Relaxed structures: Fm-3m NaCl(100) on R3m KBrO3(11-20)

7 cells of NaCl(100) on 4 of KBrO3(11-20), with [01-3] along [1-10-1]; the film is strained by +3.5% and −2.5% in the plane and +0.1% along its normal. The learned potential PET-MAD placed the film on the substrate, for up to three pairs of terminations. DFT then relaxed up to 6 Å on each side of the interface, with the rest of the substrate held and the rest of the film rigid, and the same atoms of each slab alone.

The interface (28 Br, 49 Cl, 28 K, 49 Na and 84 O atoms), relaxed in r2SCAN+rVV10:
238
Lattice="8.6473 0 0 1.174 12.5828 0 0 0 53.76" pbc="T T F"
O 2.73 4.865 7.45
O 7.054 4.865 7.45
O 3.317 11.157 7.45
O 7.641 11.157 7.45
Br 2.545 3.468 8.329
Br 6.869 3.468 8.329
Br 3.132 9.759 8.329
Br 7.456 9.759 8.329
O 4.062 2.798 8.45
O 8.386 2.798 8.45
O 4.649 9.089 8.45
O 8.973 9.089 8.45
K 4.837 6.282 8.63
K 9.161 6.282 8.63
K 5.424 12.574 8.63
K 9.748 12.574 8.63
O 2.23 4.045 9.86
O 6.553 4.045 9.86
O 2.817 10.336 9.86
O 7.14 10.336 9.86
O 1.993 1.011 10.165
O 6.317 1.011 10.165
O 2.58 7.302 10.165
O 6.904 7.302 10.165
K 4.503 3.009 11.432
K 8.827 3.009 11.432
K 5.09 9.3 11.432
K 9.414 9.3 11.432
O 4.341 5.88 11.474
O 8.665 5.88 11.474
Br 2.72 6.272 11.47
Br 7.043 6.272 11.47
O 4.928 12.171 11.474
O 9.252 12.171 11.474
Br 3.307 12.563 11.47
Br 7.63 12.563 11.47
O 1.963 0.98 12.793
O 6.287 0.98 12.793
O 2.55 7.272 12.793
O 6.874 7.272 12.793
O 2.257 4.126 13.113
O 6.581 4.126 13.113
O 2.844 10.417 13.113
O 7.168 10.417 13.113
O 4.053 2.724 14.429
O 8.377 2.724 14.429
Br 2.423 3.104 14.429
Br 6.747 3.104 14.429
K 4.798 6.147 14.429
K 9.122 6.147 14.429
O 4.64 9.015 14.429
O 8.964 9.015 14.429
Br 3.01 9.396 14.429
Br 7.334 9.396 14.429
K 5.385 12.439 14.429
K 9.709 12.439 14.429
O 2.257 4.126 15.745
O 6.581 4.126 15.745
O 2.844 10.417 15.745
O 7.168 10.417 15.745
O 1.963 0.98 16.065
O 6.287 0.98 16.065
O 2.55 7.272 16.065
O 6.874 7.272 16.065
K 4.505 3.002 17.381
K 8.828 3.002 17.381
O 4.347 5.87 17.381
O 8.67 5.87 17.381
Br 2.717 6.25 17.381
Br 7.04 6.25 17.381
K 5.092 9.293 17.381
K 9.415 9.293 17.381
O 4.934 12.161 17.381
O 9.257 12.161 17.381
Br 3.304 12.541 17.381
Br 7.627 12.541 17.381
O 1.963 0.98 18.696
O 6.287 0.98 18.696
O 2.55 7.272 18.696
O 6.874 7.272 18.696
O 2.257 4.126 19.017
O 6.581 4.126 19.017
O 2.844 10.417 19.017
O 7.168 10.417 19.017
O 4.053 2.724 20.332
O 8.377 2.724 20.332
Br 2.423 3.104 20.332
Br 6.747 3.104 20.332
K 4.798 6.147 20.332
K 9.122 6.147 20.332
O 4.64 9.015 20.332
O 8.964 9.015 20.332
Br 3.01 9.396 20.332
Br 7.334 9.396 20.332
K 5.385 12.439 20.332
K 9.709 12.439 20.332
O 2.257 4.126 21.648
O 6.581 4.126 21.648
O 2.844 10.417 21.648
O 7.168 10.417 21.648
O 1.963 0.98 21.968
O 6.287 0.98 21.968
O 2.55 7.272 21.968
O 6.874 7.272 21.968
O 4.373 5.859 23.227
K 9.401 9.265 23.23
K 4.534 3.008 23.267
K 8.808 3.024 23.271
O 8.693 5.971 23.345
Br 2.763 6.276 23.287
Br 7.061 6.305 23.316
K 5.073 9.324 23.344
O 9.221 12.153 23.274
Br 7.605 12.549 23.281
Br 3.248 12.565 23.301
O 4.872 12.175 23.365
O 1.867 1.01 24.592
O 6.279 0.992 24.583
O 2.717 7.326 24.587
O 6.868 7.354 24.6
O 2.231 4.074 24.787
O 2.561 10.345 24.921
O 7.432 10.266 24.93
O 6.49 4.151 24.952
O 4.128 2.777 26.042
K 4.165 0.095 26.145
O 8.402 2.755 26.07
K 9.493 12.544 26.142
Br 2.565 3.296 26.216
K 4.885 6.285 26.191
K 0.783 6.479 26.277
O 4.579 9.363 26.26
Br 7.015 3.579 26.419
Br 7.325 9.611 26.454
Br 3.036 9.947 26.46
O 8.91 9.248 26.861
O 7.474 4.986 27.182
O 3.156 11.457 27.157
O 2.671 4.564 27.287
O 6.954 10.939 27.364
Cl 3.891 0.933 29.359
Cl 6.869 8.027 29.398
Cl 0.28 2.661 29.497
Na 2.735 3.788 29.539
Na 7.886 5.327 29.518
Cl 1.731 6.5 29.486
Na 9.4 9.131 29.469
Na 6.044 10.791 29.524
Na 2.631 12.406 29.545
Cl 5.304 4.53 29.603
Cl 3.458 9.736 29.714
Cl 8.675 11.841 29.659
Na 6.384 1.839 29.759
Na 4.343 7.174 29.818
Na 3.826 0.939 32.307
Na 0.294 2.697 32.318
Cl 2.812 3.648 32.328
Cl 7.927 5.407 32.325
Na 1.798 6.364 32.337
Na 6.951 8.108 32.31
Cl 9.478 9.028 32.343
Cl 5.993 10.819 32.324
Cl 1.313 0.027 32.36
Cl 6.365 1.839 32.42
Na 5.373 4.518 32.383
Na 3.414 9.912 32.41
Na 8.564 11.716 32.38
Cl 4.394 7.195 32.452
Na 1.26 0.03 35.147
Cl 3.814 0.929 35.147
Na 6.369 1.827 35.147
Cl 0.276 2.726 35.147
Na 2.83 3.625 35.147
Cl 5.385 4.524 35.147
Na 7.939 5.423 35.147
Cl 1.847 6.321 35.147
Na 4.401 7.22 35.147
Cl 6.956 8.119 35.147
Na 0.863 9.018 35.147
Cl 3.417 9.916 35.147
Na 5.972 10.815 35.147
Cl 8.527 11.714 35.147
Cl 1.26 0.03 37.926
Na 3.814 0.929 37.926
Cl 6.369 1.827 37.926
Na 0.276 2.726 37.926
Cl 2.83 3.625 37.926
Na 5.385 4.524 37.926
Cl 7.939 5.423 37.926
Na 1.847 6.321 37.926
Cl 4.401 7.22 37.926
Na 6.956 8.119 37.926
Cl 0.863 9.018 37.926
Na 3.417 9.916 37.926
Cl 5.972 10.815 37.926
Na 8.527 11.714 37.926
Na 1.26 0.03 40.705
Cl 3.814 0.929 40.705
Na 6.369 1.827 40.705
Cl 0.276 2.726 40.705
Na 2.83 3.625 40.705
Cl 5.385 4.524 40.705
Na 7.939 5.423 40.705
Cl 1.847 6.321 40.705
Na 4.401 7.22 40.705
Cl 6.956 8.119 40.705
Na 0.863 9.018 40.705
Cl 3.417 9.916 40.705
Na 5.972 10.815 40.705
Cl 8.527 11.714 40.705
Cl 1.264 0.032 43.471
Na 3.824 0.936 43.503
Cl 6.373 1.829 43.471
Na 0.285 2.733 43.503
Cl 2.835 3.627 43.471
Na 5.394 4.531 43.503
Cl 7.944 5.424 43.471
Na 1.856 6.329 43.503
Cl 4.405 7.222 43.471
Na 6.965 8.126 43.503
Cl 0.867 9.019 43.471
Na 3.427 9.924 43.503
Cl 5.976 10.817 43.471
Na 8.536 11.721 43.503
Na 1.261 0.033 46.208
Na 6.371 1.83 46.208
Na 2.832 3.628 46.208
Na 7.941 5.425 46.208
Na 4.403 7.223 46.208
Na 0.865 9.02 46.208
Na 5.974 10.818 46.208
Cl 3.816 0.929 46.314
Cl 0.278 2.727 46.314
Cl 5.387 4.524 46.314
Cl 1.849 6.322 46.314
Cl 6.958 8.12 46.314
Cl 3.42 9.917 46.314
Cl 8.529 11.715 46.314

The strained slab of Fm-3m NaCl(100) alone (49 Cl and 49 Na atoms), relaxed in r2SCAN+rVV10:
98
Lattice="8.6473 0 0 1.174 12.5828 0 0 0 30.24" pbc="T T F"
Cl 3.818 0.94 6.741
Cl 0.281 2.729 6.741
Cl 5.39 4.529 6.737
Cl 1.851 6.327 6.741
Cl 6.959 8.124 6.74
Cl 3.42 9.926 6.732
Cl 8.53 11.721 6.737
Na 1.267 0.029 6.846
Na 6.372 1.836 6.842
Na 2.831 3.638 6.849
Na 7.946 5.423 6.849
Na 4.406 7.228 6.842
Na 0.866 9.03 6.847
Na 5.975 10.824 6.847
Na 3.817 0.937 9.536
Na 0.281 2.729 9.536
Na 5.389 4.528 9.538
Na 1.85 6.328 9.538
Na 6.959 8.123 9.537
Na 3.422 9.923 9.538
Na 8.528 11.719 9.538
Cl 1.262 0.032 9.576
Cl 6.373 1.833 9.575
Cl 2.834 3.63 9.578
Cl 7.943 5.428 9.577
Cl 4.403 7.227 9.573
Cl 0.867 9.024 9.576
Cl 5.974 10.821 9.575
Na 1.262 0.035 12.341
Cl 3.817 0.933 12.341
Na 6.371 1.832 12.341
Cl 0.278 2.731 12.341
Na 2.833 3.63 12.341
Cl 5.387 4.528 12.341
Na 7.942 5.427 12.341
Cl 1.849 6.326 12.341
Na 4.404 7.225 12.341
Cl 6.958 8.123 12.341
Na 0.865 9.022 12.341
Cl 3.42 9.921 12.341
Na 5.975 10.82 12.341
Cl 8.529 11.719 12.341
Cl 1.262 0.035 15.12
Na 3.817 0.933 15.12
Cl 6.371 1.832 15.12
Na 0.278 2.731 15.12
Cl 2.833 3.63 15.12
Na 5.387 4.528 15.12
Cl 7.942 5.427 15.12
Na 1.849 6.326 15.12
Cl 4.404 7.225 15.12
Na 6.958 8.123 15.12
Cl 0.865 9.022 15.12
Na 3.42 9.921 15.12
Cl 5.975 10.82 15.12
Na 8.529 11.719 15.12
Na 1.262 0.035 17.899
Cl 3.817 0.933 17.899
Na 6.371 1.832 17.899
Cl 0.278 2.731 17.899
Na 2.833 3.63 17.899
Cl 5.387 4.528 17.899
Na 7.942 5.427 17.899
Cl 1.849 6.326 17.899
Na 4.404 7.225 17.899
Cl 6.958 8.123 17.899
Na 0.865 9.022 17.899
Cl 3.42 9.921 17.899
Na 5.975 10.82 17.899
Cl 8.529 11.719 17.899
Cl 1.266 0.036 20.664
Na 3.826 0.94 20.696
Cl 6.376 1.834 20.664
Na 0.288 2.738 20.696
Cl 2.837 3.631 20.664
Na 5.397 4.535 20.696
Cl 7.946 5.429 20.664
Na 1.859 6.333 20.696
Cl 4.408 7.226 20.664
Na 6.968 8.13 20.696
Cl 0.87 9.024 20.664
Na 3.429 9.928 20.696
Cl 5.979 10.821 20.664
Na 8.539 11.726 20.696
Na 1.264 0.037 23.401
Na 6.373 1.835 23.401
Na 2.835 3.632 23.401
Na 7.944 5.43 23.401
Na 4.405 7.227 23.401
Na 0.867 9.025 23.401
Na 5.976 10.822 23.401
Cl 3.819 0.934 23.508
Cl 0.281 2.731 23.508
Cl 5.39 4.529 23.508
Cl 1.851 6.326 23.508
Cl 6.96 8.124 23.508
Cl 3.422 9.922 23.508
Cl 8.531 11.719 23.508
